Relaxed surfaces of ZrTi3Fe4CrMn3 (R3m)

Miller indices refer to the conventional cell with roughly a = 5.0 Å, c = 23.5 Å. A slab's termination, or an adsorbate's site, needn't be the most stable one. Unless it was free, the lattice is the bulk crystal's, which may come from another functional.

A (0001) slab (2 Cr, 8 Fe, 6 Mn, 6 Ti and 2 Zr atoms, net moment 22.6 μB), relaxed in r2SCAN with the first 8 atoms held:
24
Lattice="4.9689 0 0 -2.4844 4.3032 0 0 0 29.1613" pbc="T T F"
Ti 2.484 1.434 12.791
Fe 0 0 13.357
Zr 0 2.869 13.816
Fe 1.235 0.713 15.345
Fe 3.734 0.713 15.345
Fe 2.484 2.877 15.345
Ti 0 2.869 16.828
Cr 2.484 1.434 17.309
Fe 2.484 0.016 7.607
Fe 1.256 2.143 7.607
Fe 3.713 2.143 7.607
Ti 0 0 8.88
Cr 0 2.869 9.515
Ti 2.484 1.434 9.938
Mn 0 1.41 11.313
Mn -1.264 3.598 11.313
Mn 1.264 3.598 11.313
Ti 0 0 17.744
Mn -1.228 2.16 19.186
Mn 1.228 2.16 19.186
Mn 0 4.287 19.186
Ti 0 0 20.499
Fe 0 2.869 21.222
Zr 2.484 1.434 21.562

A (10-11) slab (3 Cr, 12 Fe, 9 Mn, 9 Ti and 3 Zr atoms, net moment 32.7 μB), relaxed in r2SCAN with the first 12 atoms held:
36
Lattice="4.9689 0 0 -2.4844 7.9753 0 0 0 26.8866" pbc="T T F"
Ti 2.484 7.965 11.733
Fe 1.249 2.632 11.983
Fe 3.719 2.632 11.983
Mn 0 6.511 12.021
Ti 2.484 5.144 12.249
Fe 2.484 0.805 13.042
Ti 0 4.477 13.829
Fe 2.484 3.017 14.088
Mn -1.224 6.892 14.106
Mn 1.224 6.892 14.106
Zr 0 1.514 14.371
Cr 2.484 5.208 15.154
Mn 2.484 5.565 7.556
Ti 0 7.279 7.669
Fe 1.265 1.959 7.809
Fe 3.704 1.959 7.809
Ti 0 4.371 8.198
Fe 0 0.058 8.712
Ti 2.484 3.712 9.638
Mn -1.268 6.152 9.802
Mn 1.268 6.152 9.802
Fe 0 2.226 9.872
Zr 2.484 0.754 10.17
Cr 0 4.437 10.949
Ti 2.484 0.784 15.975
Fe 1.245 3.395 16.201
Fe 3.724 3.395 16.201
Mn 2.484 7.301 16.297
Ti 0 5.921 16.463
Fe 0 1.616 17.302
Ti 2.484 5.255 17.983
Fe 0 3.883 18.215
Mn -1.234 7.72 18.416
Mn 1.234 7.72 18.416
Zr 2.484 2.398 18.584
Cr 0 5.865 19.64

A (01-12) slab (3 Cr, 12 Fe, 9 Mn, 9 Ti and 3 Zr atoms, net moment 33.7 μB), relaxed in r2SCAN with the first 12 atoms held:
36
Lattice="4.9689 0 0 0 8.3533 0 0 0 25.6327" pbc="T T F"
Zr 0 6.843 11.541
Ti 2.484 2.694 11.552
Mn 0 3.988 12.048
Fe 2.484 8.282 12.059
Ti 2.484 5.388 12.537
Ti 0 1.318 12.576
Mn 1.224 3.26 14.038
Mn 3.745 3.26 14.038
Cr 2.484 1.277 14.088
Fe 0 5.427 14.078
Fe 1.235 7.539 14.091
Fe 3.734 7.539 14.091
Zr 2.484 8.333 7.599
Ti 0 4.109 7.692
Mn 2.484 5.509 7.797
Fe 0 1.334 8.056
Ti 2.484 2.771 8.618
Ti 0 6.882 8.603
Mn 1.261 4.746 9.954
Mn 3.707 4.746 9.954
Fe 2.484 6.902 9.986
Fe 1.257 0.653 10.069
Fe 3.712 0.653 10.069
Cr 0 2.726 10.083
Zr 2.484 5.365 15.542
Ti 0 1.22 15.588
Mn 2.484 2.518 16.142
Fe 0 6.828 16.071
Ti 2.484 8.195 16.641
Ti 0 3.922 16.674
Fe 1.265 6.02 17.963
Fe 3.704 6.02 17.963
Fe 2.484 4.019 18.124
Mn 1.231 1.82 18.194
Mn 3.738 1.82 18.194
Cr 0 8.076 18.305

A (10-14) slab (3 Cr, 12 Fe, 9 Mn, 9 Ti and 3 Zr atoms, net moment 32.3 μB), relaxed in r2SCAN with the first 14 atoms held:
36
Lattice="4.9689 0 0 0 9.7194 0 0 0 25.3531" pbc="T T F"
Ti 2.484 3.673 10.906
Ti 2.484 8.441 10.973
Fe 0 0.026 11.797
Fe 0 2.472 11.775
Cr 0 4.908 11.78
Mn 0 7.257 11.866
Zr 2.484 1.242 12.684
Ti 2.484 6.126 12.667
Fe 1.249 3.749 13.521
Fe 3.719 3.749 13.521
Mn 1.224 8.508 13.577
Mn 3.745 8.508 13.577
Ti 0 1.262 14.447
Ti 0 6.214 14.38
Ti 0 5.878 7.69
Cr 2.484 2.264 8.082
Mn 2.484 4.678 8.271
Fe 2.484 7.206 8.293
Fe 2.484 9.54 8.492
Zr 0 8.456 9.216
Ti 0 3.594 9.285
Fe 1.237 1.207 10.049
Fe 3.732 1.207 10.049
Mn 1.26 5.978 10.075
Mn 3.709 5.978 10.075
Fe 2.484 5.003 15.232
Cr 2.484 7.43 15.191
Mn 2.484 0.095 15.342
Fe 2.484 2.581 15.32
Ti 0 8.661 16.076
Zr 0 3.848 16.184
Fe 1.214 6.373 16.92
Fe 3.755 6.373 16.92
Mn 1.22 1.309 17.154
Mn 3.749 1.309 17.154
Ti 2.484 8.652 17.656

A (01-15) slab (4 Cr, 16 Fe, 12 Mn, 12 Ti and 4 Zr atoms, net moment 43.7 μB), relaxed in r2SCAN with the first 18 atoms held:
48
Lattice="4.9689 0 0 2.4844 10.6294 0 0 0 27.4801" pbc="T T F"
Zr 4.969 6.135 11.82
Cr 2.484 0.019 12.059
Ti 2.484 4.411 12.187
Mn 1.224 1.872 12.767
Mn 3.745 1.872 12.767
Fe 2.484 7.27 12.846
Ti 2.484 10.02 13.428
Fe 4.969 3.861 13.628
Ti 4.969 8.358 13.852
Mn 2.484 0.399 14.379
Fe 3.734 5.81 14.443
Fe 6.204 5.81 14.443
Zr 2.484 3.232 14.996
Cr 2.484 7.745 15.235
Ti 4.969 1.508 15.363
Mn 3.745 9.598 15.943
Mn 6.193 9.598 15.943
Fe 4.969 4.366 16.022
Ti 2.484 3.376 7.625
Mn 2.484 6.394 7.84
Fe 1.267 1.028 8.276
Fe 3.702 1.028 8.276
Zr 2.484 9.128 8.647
Cr 4.969 2.948 8.875
Ti 4.969 7.376 9.15
Mn 1.283 4.786 9.519
Mn 3.686 4.786 9.519
Fe 4.969 10.089 9.638
Ti 2.484 2.271 10.295
Fe 2.484 6.774 10.398
Ti 4.969 0.621 10.684
Mn 4.969 3.319 11.209
Fe 3.71 8.715 11.269
Fe 6.228 8.715 11.269
Ti 4.969 7.114 16.581
Fe 2.484 0.943 16.791
Ti 2.484 5.468 17.015
Fe 1.246 2.875 17.583
Fe 3.723 2.875 17.583
Mn 2.484 8.138 17.615
Zr 4.969 0.399 18.192
Cr 4.969 4.802 18.458
Ti 4.969 9.182 18.508
Fe 2.484 1.226 19.141
Mn 3.715 6.676 19.255
Mn 6.223 6.676 19.255
Ti 2.484 3.923 19.478
Fe 2.484 8.908 19.901

A (1 0 -1 10) slab (5 Cr, 20 Fe, 15 Mn, 15 Ti and 5 Zr atoms, net moment 54 μB), relaxed in r2SCAN with the first 18 atoms held:
60
Lattice="4.9689 0 0 0 16.3492 0 0 0 25.2102" pbc="T T F"
Ti 0 2.132 10.77
Zr 2.484 10.292 10.796
Fe 2.484 14.794 11.516
Mn 0 6.591 11.63
Ti 2.484 2.939 12.284
Ti 0 11.059 12.384
Fe 1.235 0.343 12.554
Fe 3.734 0.343 12.554
Cr 0 4.428 12.55
Mn 1.224 8.45 12.647
Mn 3.745 8.45 12.647
Fe 2.484 12.589 12.575
Ti 2.484 5.907 12.835
Zr 0 14.068 12.861
Fe 0 2.22 13.58
Mn 2.484 10.366 13.695
Ti 0 6.714 14.349
Ti 2.484 14.834 14.449
Mn 0 15.252 7.351
Ti 2.484 11.654 8.277
Cr 0 13.107 8.286
Mn 1.213 0.879 8.432
Mn 3.756 0.879 8.432
Ti 0 3.569 8.404
Fe 2.484 5.088 8.372
Fe 1.254 9.148 8.477
Fe 3.715 9.148 8.477
Ti 2.484 14.725 8.735
Zr 0 6.574 8.792
Fe 0 10.996 9.421
Mn 2.484 2.823 9.563
Ti 0 15.505 10.16
Ti 2.484 7.284 10.382
Cr 2.484 0.657 10.486
Mn 1.258 4.717 10.542
Mn 3.711 4.717 10.542
Fe 0 8.817 10.512
Fe 1.261 12.922 10.464
Fe 3.708 12.922 10.464
Fe 1.244 4.113 14.637
Fe 3.725 4.113 14.637
Cr 2.484 8.143 14.557
Fe 0 0.032 14.673
Zr 2.484 1.511 14.835
Mn 1.259 12.228 14.769
Mn 3.71 12.228 14.769
Ti 0 9.632 14.875
Fe 2.484 5.91 15.697
Mn 0 14.225 15.869
Ti 0 2.296 16.278
Ti 2.484 10.276 16.408
Fe 1.222 7.83 16.582
Fe 3.747 7.83 16.582
Fe 2.484 3.602 16.718
Ti 2.484 13.49 16.841
Cr 0 11.932 16.851
Mn 1.25 16.235 16.891
Mn 3.718 16.235 16.891
Zr 0 5.269 16.953
Fe 0 9.599 17.535

A (11-26) slab (5 Cr, 20 Fe, 15 Mn, 15 Ti and 5 Zr atoms, net moment 55.6 μB), relaxed in r2SCAN with the first 22 atoms held:
60
Lattice="8.6064 0 0 2.8688 9.2864 0 0 0 24.7621" pbc="T T F"
Mn 4.282 2.265 10.904
Fe 5.746 7.004 10.965
Ti 8.606 3.517 11.698
Ti 10.041 8.257 11.759
Mn 2.162 1.61 11.938
Mn 6.465 1.59 11.97
Fe 2.869 3.996 12.001
Fe 3.582 6.336 12.021
Fe 7.885 6.344 12.009
Cr 4.303 8.663 12.016
Zr 5.738 4.383 12.246
Ti 7.172 9.051 12.262
Mn 8.585 0.935 13.003
Fe 10.049 5.675 13.064
Ti 4.303 2.188 13.797
Ti 5.738 6.927 13.857
Mn 6.465 0.281 14.037
Mn 2.162 0.261 14.068
Fe 7.172 2.666 14.1
Fe 3.582 5.014 14.108
Fe 7.885 5.006 14.12
Cr 8.606 7.334 14.115
Cr 1.553 2.006 7.574
Mn 2.496 4.416 7.616
Mn 6.17 4.354 7.588
Ti 7.136 1.415 7.674
Ti 8.628 6.505 7.689
Fe 2.836 6.842 7.805
Fe 7.805 9.031 7.82
Fe 3.605 9.101 8.05
Zr 5.668 7.157 8.111
Ti 4.318 2.317 8.261
Mn 8.597 3.674 8.605
Fe 10.023 8.347 8.883
Ti 2.862 0.292 9.748
Ti 4.326 4.869 9.663
Mn 2.149 2.939 9.797
Mn 6.476 2.934 9.753
Fe 7.131 5.337 9.815
Fe 3.569 7.655 9.935
Cr 5.717 0.651 9.966
Fe 7.848 7.666 9.955
Ti 8.598 1.087 10.189
Zr 10.047 5.714 10.157
Zr 1.44 3.054 14.278
Ti 2.862 7.716 14.383
Mn 7.147 8.901 15.075
Fe 5.753 4.322 15.173
Ti 8.631 0.898 15.855
Ti 10.038 5.533 15.924
Fe 2.864 1.41 16.126
Fe 3.55 3.643 16.128
Fe 7.927 3.662 16.168
Mn 5.035 8.214 16.235
Ti 7.188 6.296 16.329
Mn 9.32 8.228 16.266
Zr 5.718 1.807 16.442
Cr 4.317 5.932 16.378
Fe 1.381 2.99 17.118
Mn 2.82 7.61 17.461

A (10-17) slab (4 Cr, 16 Fe, 12 Mn, 12 Ti and 4 Zr atoms, net moment 43.2 μB), relaxed in r2SCAN with the first 19 atoms held:
48
Lattice="4.9689 0 0 -2.4844 12.7422 0 0 0 25.0768" pbc="T T F"
Ti 0 11.283 10.539
Fe 0 0.019 10.976
Zr 2.484 1.432 11.498
Fe 1.249 4.072 11.62
Fe 3.719 4.072 11.62
Mn 2.484 10.387 11.72
Ti 0 6.677 11.774
Cr 2.484 8.104 12.278
Ti 0 9.517 12.799
Fe 2.484 5.758 12.937
Mn -1.261 12.057 13.025
Mn 1.261 12.057 13.025
Ti 0 1.931 13.188
Fe 2.484 3.41 13.625
Zr 0 4.823 14.147
Fe -1.235 7.463 14.269
Fe 1.235 7.463 14.269
Mn 2.484 1.035 14.37
Ti 2.484 10.068 14.423
Mn 1.275 5.126 7.624
Mn 3.693 5.126 7.624
Ti 0 2.501 7.747
Fe 0 11.785 7.757
Ti 2.484 7.831 7.999
Fe 0 9.471 8.307
Zr 2.484 10.857 8.814
Fe 1.281 0.696 9.002
Fe 3.688 0.696 9.002
Mn 0 6.98 9.004
Ti 2.484 3.262 9.197
Cr 0 4.699 9.63
Ti 2.484 6.135 10.152
Fe 0 2.359 10.315
Mn -1.224 8.692 10.332
Mn 1.224 8.692 10.332
Cr 0 11.443 14.856
Ti 0 0.112 15.351
Fe 0 9.136 15.581
Mn 1.239 2.694 15.732
Mn 3.73 2.694 15.732
Ti 2.484 5.382 15.72
Fe 0 6.858 16.231
Zr 2.484 8.252 16.761
Fe -1.279 10.875 16.828
Fe 1.279 10.875 16.828
Ti 2.484 0.511 16.883
Mn 0 4.585 17.161
Cr 0 1.919 17.759

A (01-18) slab (5 Cr, 20 Fe, 15 Mn, 15 Ti and 5 Zr atoms, net moment 54.6 μB), relaxed in r2SCAN with the first 24 atoms held:
60
Lattice="4.9689 0 0 0 13.9006 0 0 0 26.0307" pbc="T T F"
Fe 2.484 3.261 11.221
Fe 0 6.758 11.238
Cr 2.484 10.228 11.245
Mn 0 13.62 11.161
Ti 2.484 0.574 12.373
Zr 0 2.336 12.409
Ti 0 9.303 12.434
Mn 1.224 11.87 12.357
Mn 3.745 11.87 12.357
Fe 1.249 4.972 12.46
Fe 3.719 4.972 12.46
Ti 2.484 7.588 12.467
Mn 2.484 10.067 13.59
Fe 0 13.61 13.65
Fe 2.484 3.206 13.667
Cr 0 6.675 13.673
Mn 1.261 8.318 14.786
Mn 3.708 8.318 14.786
Ti 0 10.922 14.802
Zr 2.484 12.684 14.838
Fe 1.235 1.42 14.888
Fe 3.734 1.42 14.888
Ti 0 4.036 14.895
Ti 2.484 5.751 14.862
Mn 1.239 5.204 7.389
Mn 3.73 5.204 7.389
Zr 0 9.406 7.602
Ti 2.484 0.707 7.711
Ti 0 2.557 7.7
Ti 2.484 7.699 7.769
Fe 1.272 12.012 7.752
Fe 3.697 12.012 7.752
Mn 2.484 3.306 8.611
Fe 0 6.888 8.722
Fe 2.484 10.229 8.755
Cr 0 13.755 8.77
Mn 1.266 1.527 9.911
Mn 3.702 1.527 9.911
Ti 0 4.125 9.946
Zr 2.484 5.875 10.017
Ti 0 11.117 10.038
Ti 2.484 12.814 10.017
Fe 1.226 8.522 10.06
Fe 3.743 8.522 10.06
Mn 0 6.528 16.079
Fe 2.484 10.087 16.086
Fe 0 13.549 16.118
Cr 2.484 3.11 16.16
Ti 2.484 0.42 17.194
Ti 0 2.177 17.179
Ti 2.484 7.357 17.194
Zr 0 9.219 17.248
Mn 1.219 4.743 17.318
Mn 3.75 4.743 17.318
Fe 1.261 11.804 17.346
Fe 3.708 11.804 17.346
Fe 2.484 9.906 18.402
Fe 0 6.768 18.461
Mn 2.484 2.601 18.671
Cr 0 13.602 18.687

A (11-20) slab (5 Cr, 20 Fe, 15 Mn, 15 Ti and 5 Zr atoms, net moment 55.1 μB), relaxed in r2SCAN with the first 24 atoms held:
60
Lattice="8.3533 0 0 -2.9557 8.0829 0 0 0 26.1985" pbc="T T F"
Fe 2.141 0.024 11.234
Mn 4.738 4.012 11.208
Fe 0.664 4.065 11.219
Mn 3.26 8.054 11.245
Fe 0.03 0.011 12.469
Ti 4.172 1.526 12.469
Fe 1.407 2.033 12.469
Ti 6.866 2.511 12.469
Cr 2.755 4.062 12.469
Zr -1.51 5.557 12.469
Mn 3.988 6.063 12.469
Ti 1.318 6.591 12.469
Fe 2.141 0.024 13.704
Mn 4.738 4.012 13.73
Fe 0.664 4.065 13.718
Mn 3.26 8.054 13.693
Cr 4.233 0.021 14.953
Zr -0.032 1.516 14.953
Mn 5.466 2.022 14.953
Ti 2.796 2.55 14.953
Fe -1.448 4.052 14.953
Ti 2.694 5.567 14.953
Fe -0.071 6.074 14.953
Ti 5.388 6.552 14.953
Cr 2.707 4.069 7.29
Mn 4.05 6.137 7.363
Fe 0.114 0.08 7.516
Zr -1.463 5.588 7.533
Ti 4.193 1.482 7.669
Fe 1.439 2.041 7.714
Ti 6.971 2.515 7.727
Ti 1.309 6.614 7.683
Mn 4.776 3.999 8.633
Mn 6.232 0.012 8.666
Fe 0.66 4.117 8.716
Fe -0.787 8.081 8.72
Cr 4.228 0.015 10.039
Zr -0.018 1.495 10.048
Mn 5.48 2.03 10.005
Ti 2.781 2.556 9.991
Fe -1.453 4.063 9.991
Ti 2.691 5.578 10.009
Fe -0.077 6.071 9.99
Ti 5.398 6.544 9.985
Fe 2.113 0.025 16.194
Fe 0.658 4.08 16.223
Mn 4.758 4.029 16.288
Mn 3.304 8.034 16.302
Ti 4.148 1.503 17.294
Ti 6.918 2.49 17.333
Ti 1.286 6.62 17.348
Fe 1.401 2.019 17.423
Zr -1.516 5.612 17.426
Fe 0.063 0.074 17.509
Cr 2.752 4.028 17.63
Mn 4.001 6.072 17.685
Fe 2.376 0.002 18.577
Fe 0.307 3.919 18.579
Mn 6.026 0.333 18.872
Mn 5.083 3.67 18.935

A (02-21) slab (5 Cr, 20 Fe, 15 Mn, 15 Ti and 5 Zr atoms, net moment 55.9 μB), relaxed in r2SCAN with the first 24 atoms held:
60
Lattice="4.9689 0 0 -2.4844 15.7559 0 0 0 26.3857" pbc="T T F"
Fe 0 15.396 11.384
Ti 2.484 4.032 11.785
Mn 0 5.41 11.933
Mn -1.224 13.291 11.901
Mn 1.224 13.291 11.901
Ti 2.484 6.889 12.046
Cr 2.484 11.387 12.458
Zr 2.484 15.722 12.854
Fe 2.484 1.489 12.985
Fe -1.235 9.366 12.997
Fe 1.235 9.366 12.997
Ti 0 2.965 13.128
Fe 0 7.322 13.526
Ti 0 11.714 13.928
Mn 1.224 5.217 14.043
Mn 3.745 5.217 14.043
Mn 2.484 13.092 14.075
Ti 0 14.571 14.189
Cr 2.484 3.313 14.6
Zr 2.484 7.648 14.997
Fe 1.235 1.292 15.14
Fe 3.734 1.292 15.14
Fe 0 9.172 15.128
Ti 2.484 10.647 15.271
Mn 2.484 5.779 7.438
Ti 0 4.403 7.755
Ti 0 7.305 7.974
Zr 2.484 0.416 8.686
Fe 0 1.8 8.775
Fe -1.217 9.835 8.799
Fe 1.217 9.835 8.799
Ti 2.484 3.389 8.943
Fe 2.484 7.776 9.19
Mn 0 13.45 9.58
Mn 1.267 5.673 9.736
Mn 3.702 5.673 9.736
Ti 2.484 12.095 9.776
Ti 2.484 15.025 10.011
Cr 0 3.703 10.358
Zr 0 8.049 10.755
Fe 1.257 1.695 10.884
Fe 3.712 1.695 10.884
Fe 2.484 9.557 10.855
Ti 0 11.035 11.025
Fe 2.484 15.043 15.67
Ti 0 3.641 16.039
Mn -1.229 12.982 16.207
Mn 1.229 12.982 16.207
Mn 2.484 5.022 16.28
Ti 0 6.513 16.461
Cr 0 11.024 16.959
Zr 0 15.389 17.141
Fe 0 1.181 17.188
Fe -1.267 8.889 17.161
Fe 1.267 8.889 17.161
Ti 2.484 2.581 17.339
Fe 2.484 6.934 17.82
Mn 1.241 4.762 18.454
Mn 3.728 4.762 18.454
Cr 0 2.594 19.136
